Relaxed surfaces of Sr3BiF4 (P4/mmm)

Miller indices refer to the conventional cell with roughly a = 4.1 Å, c = 9.9 Å. A slab's termination, or an adsorbate's site, needn't be the most stable one. Unless it was free, the lattice is the bulk crystal's, which may come from another functional.

A (101) slab (6 Bi, 24 F and 18 Sr atoms), relaxed in r2SCAN:
48
Lattice="8.1485 0 0 0 10.89 0 0 0 26.7351" pbc="T T F"
F 4.074 0.602 8.188
F 0 0.453 8.257
Bi 0 4.362 8.328
Sr 2.006 1.742 8.789
Sr 6.142 1.742 8.789
F 2.07 8.13 9.126
F 6.078 8.13 9.126
Sr 0 9.341 9.618
Sr 4.074 9.421 9.619
F 2.032 10.707 10.214
F 6.117 10.707 10.214
Sr 2.021 6.046 10.394
Sr 6.127 6.046 10.394
F 4.074 7.288 10.905
F 0 7.303 10.994
Bi 0 3.217 11.293
Bi 4.074 3.182 11.37
F 0 9.975 12.044
F 4.074 9.966 12.044
Sr 2.034 0.4 12.61
Sr 6.114 0.4 12.61
F 2.033 6.507 12.825
F 6.116 6.507 12.825
Sr 4.074 7.828 13.344
Sr 0 7.854 13.392
F 2.042 9.176 13.91
F 6.107 9.176 13.91
Sr 2.04 4.393 14.125
Sr 6.108 4.393 14.125
F 0 5.717 14.691
F 4.074 5.708 14.691
Bi 0 1.611 15.366
Bi 4.074 1.576 15.442
F 4.074 8.38 15.741
F 0 8.395 15.83
Sr 2.053 9.637 16.341
Sr 6.096 9.637 16.341
F 2.043 4.976 16.521
F 6.106 4.976 16.521
Sr 0 6.262 17.117
Sr 4.074 6.342 17.117
F 2.004 7.553 17.61
F 6.144 7.553 17.61
Sr 2.068 3.051 17.946
Sr 6.08 3.051 17.946
Bi 4.074 0.431 18.407
F 0 4.191 18.547
F 4.074 4.34 18.478

A (101) slab (3 Bi, 12 F and 9 Sr atoms), relaxed in r2SCAN with the first 10 atoms held:
24
Lattice="4.0742 0 0 0 10.89 0 0 0 26.1954" pbc="T T F"
Bi 0 3.159 10.939
F 0 9.941 11.478
Sr 2.037 0.366 12.009
F 2.037 6.504 12.288
Sr 0 7.841 12.828
F 2.037 9.179 13.368
Sr 2.037 4.427 13.647
F 0 5.742 14.177
Bi 0 1.634 14.717
F 0 8.417 15.257
F 0 0.636 7.788
Sr 2.037 1.812 8.465
F 2.037 7.99 8.573
Sr 0 9.322 9.059
F 2.037 10.621 9.61
Sr 2.037 5.921 9.955
F 0 7.21 10.371
Sr 2.037 9.65 15.81
F 2.037 5.033 16.01
Sr 0 6.397 16.622
F 2.037 7.595 17.097
Sr 2.037 3.244 17.6
Bi 0 0.599 17.708
F 0 4.488 18.092

A (102) slab (4 Bi, 16 F and 12 Sr atoms), relaxed in r2SCAN:
32
Lattice="4.0742 0 0 0 12.9766 0 0 0 26.7241" pbc="T T F"
F 2.037 6.589 7.71
F 0 10.215 7.949
Sr 2.037 4.21 8.502
Sr 0 7.793 8.522
Bi 0 1.29 8.66
Sr 2.037 11.333 8.765
F 0 5.339 9.224
F 2.037 8.926 9.429
F 2.037 4.13 10.903
F 0 7.611 10.968
Sr 2.037 1.705 11.595
Sr 0 5.248 11.771
Sr 2.037 8.732 11.877
Bi 0 11.587 12.022
F 0 2.858 12.487
F 2.037 6.403 12.636
F 2.037 1.642 14.088
F 0 5.187 14.237
Bi 0 9.435 14.702
Sr 2.037 12.289 14.847
Sr 0 2.797 14.954
Sr 2.037 6.34 15.129
F 0 0.434 15.757
F 2.037 3.914 15.822
F 2.037 12.095 17.295
F 0 2.705 17.5
Sr 2.037 9.688 17.959
Bi 0 6.755 18.064
Sr 0 0.251 18.202
Sr 2.037 3.834 18.222
F 0 10.806 18.775
F 2.037 1.456 19.014

A (201) slab (12 Bi, 48 F and 36 Sr atoms), relaxed in r2SCAN with the first 34 atoms held:
96
Lattice="8.1485 0 0 0 20.6052 0 0 0 27.3814" pbc="T T F"
Bi 0 4.144 11.694
Bi 4.074 4.144 11.694
Sr 2.037 16.594 12.127
Sr 6.111 16.594 12.127
F 2.037 7.68 12.407
F 6.111 7.68 12.407
F 0 17.983 12.407
F 4.074 17.983 12.407
Sr 0 9.094 12.692
Sr 4.074 9.094 12.692
F 0 0.206 12.977
F 4.074 0.206 12.977
F 2.037 10.508 12.977
F 6.111 10.508 12.977
Sr 2.037 1.595 13.258
Sr 6.111 1.595 13.258
Bi 0 14.044 13.691
Bi 4.074 14.044 13.691
Sr 2.037 5.888 14.124
Sr 6.111 5.888 14.124
F 0 7.277 14.404
F 4.074 7.277 14.404
F 2.037 17.58 14.404
F 6.111 17.58 14.404
Sr 0 18.994 14.689
Sr 4.074 18.994 14.689
F 0 10.105 14.974
F 4.074 10.105 14.974
F 2.037 20.408 14.974
F 6.111 20.408 14.974
Sr 2.037 11.495 15.255
Sr 6.111 11.495 15.255
Bi 0 3.339 15.688
Bi 4.074 3.339 15.688
F 0 18.45 8.317
F 4.074 18.475 8.319
F 2.075 8.493 8.415
F 6.073 8.493 8.415
Sr 2.039 17.186 8.371
Sr 6.109 17.186 8.371
Bi 0 4.74 8.479
Sr 0 9.85 8.733
Sr 4.074 9.908 8.739
F 4.074 1.106 8.945
F 2.021 11.161 8.97
F 6.127 11.161 8.97
F 0 0.975 9.064
Sr 2.012 2.283 9.362
Sr 6.137 2.283 9.362
Bi 0 14.783 9.733
Bi 4.074 14.775 9.723
Sr 2.027 6.769 10.12
Sr 6.121 6.769 10.12
F 0 8.118 10.429
F 4.074 8.088 10.379
F 2.046 18.388 10.406
F 6.102 18.388 10.406
Sr 0 19.748 10.638
Sr 4.074 19.783 10.611
F 2.044 0.534 11.016
F 6.104 0.534 11.016
F 0 10.877 10.953
F 4.074 10.879 10.959
Sr 2.03 12.284 11.133
Sr 6.118 12.284 11.133
Sr 2.044 15.804 16.249
Sr 6.105 15.804 16.249
F 2.03 6.949 16.365
F 6.119 6.949 16.365
F 0 17.209 16.422
F 4.074 17.212 16.429
Sr 4.074 8.34 16.743
Sr 0 8.305 16.77
F 2.028 9.701 16.975
F 6.12 9.701 16.975
F 0 20 17.003
F 4.074 19.97 16.953
Sr 2.047 0.714 17.262
Sr 6.102 0.714 17.262
Bi 4.074 13.305 17.648
Bi 0 13.313 17.659
Sr 2.062 5.2 18.019
Sr 6.086 5.2 18.019
F 4.074 6.508 18.318
F 0 6.377 18.436
F 2.053 16.927 18.412
F 6.095 16.927 18.412
Sr 0 18.18 18.642
Sr 4.074 18.238 18.648
Bi 4.074 2.743 18.902
Sr 2.035 10.903 19.01
Sr 6.113 10.903 19.01
F 1.999 19.595 18.966
F 6.149 19.595 18.966
F 0 9.613 19.062
F 4.074 9.639 19.065

A (100) slab (3 Bi, 12 F and 9 Sr atoms), relaxed in r2SCAN:
24
Lattice="4.0742 0 0 0 10.0992 0 0 0 27.6227" pbc="T T F"
F 0 8.15 7.765
Sr 2.037 6.88 8.17
F 2.037 1.113 9.626
Sr 0 9.904 9.703
F 2.037 8.482 9.852
Bi 0 5.006 10.151
Sr 2.037 2.668 11.517
F 0 1.307 11.664
F 0 8.634 11.833
Sr 2.037 7.221 11.995
F 2.037 1.418 13.672
Sr 0 0 13.811
Bi 0 5.05 13.811
F 2.037 8.681 13.951
Sr 2.037 2.878 15.628
F 0 1.465 15.789
F 0 8.792 15.959
Sr 2.037 7.431 16.106
Bi 0 5.093 17.472
F 2.037 1.617 17.771
Sr 0 0.195 17.92
F 2.037 8.987 17.997
Sr 2.037 3.22 19.452
F 0 1.949 19.858
